AuBO2 (I-42d)

This crystal was modelled from AgBO2 (I-42d; itself a constructed crystal) by replacing Ag by Au.

We optimised the atoms and lattice with plane-wave r2SCAN in our DFT code, keeping the symmetry. We then ran RPA@r2SCAN (VASP) on the result. For comparison we relaxed it with PBEsol (our DFT code).

Computing times, on virtual CPUs of a shared AMD EPYC server
Method | k-points | One run
r2SCAN (our DFT code) | 12×12×12 | 90 s on 1 CPU
r2SCAN (VASP) | 12×12×12 | not given
PBEsol (our DFT code) | 12×12×12 | 49 s on 1 CPU
rSCAN (VASP) | 12×12×12 | not given
SCAN+rVV10 (VASP) | 12×12×12 | not given
RPA@r2SCAN (VASP) | n/a | not given
One run is the wall time to compute the 8-atom cell from scratch, at fixed geometry with those k-points, plus any analysis of its bands, orbitals and charges, which differs between methods. The RPA's time for a cell covers about twenty starts of its program, on the primitive cell and several k-meshes, which count as one run.

The RPA's numerical error is about 5 meV per atom in a crystal with a clear gap and 15 in one without, or at times three times that, so it doesn't resolve smaller differences. The density of states is a broadened average over interpolated bands, and can be 20% or more from the value at the Fermi level itself.

Formation energy (eV/atom): r2SCAN gives −1.161, PBEsol gives −1.095, RPA@r2SCAN gives −1.166
Volume per atom (Å³): r2SCAN gives 9.50, PBEsol gives 9.39
Bulk modulus (GPa): PBEsol gives 223
Density of states at E_F (states/eV per atom): r2SCAN gives 0.35, PBEsol gives 0.43

It has no band gap in r2SCAN, and the states at the Fermi level are mainly Au d and O p. The machine-learned potential MACE-MPA-0 disagrees on the volume per atom, giving 10.17 Å³.

At 0 K, PBEsol finds no imaginary vibration at the zone centre, though the machine-learned potential MACE-MPA-0 finds almost no stiffness against one strain.

The crystal is tetragonal (I-42d). Its primitive cell in JSON:
{"lattice_angstrom": [[-2.3439, 2.3439, 3.4572], [2.3439, -2.3439, 3.4572], [2.3439, 2.3439, -3.4572]], "species": ["B", "B", "O", "O", "O", "O", "Au", "Au"], "fractional": [[0.25, 0.75, 0.5], [0.5, 0.5, 0.0], [0.4543, 0.625, 0.3293], [0.375, 0.7043, 0.8293], [0.2957, 0.125, 0.6707], [0.875, 0.5457, 0.1707], [0.75, 0.25, 0.5], [0.0, 0.0, 0.0]]}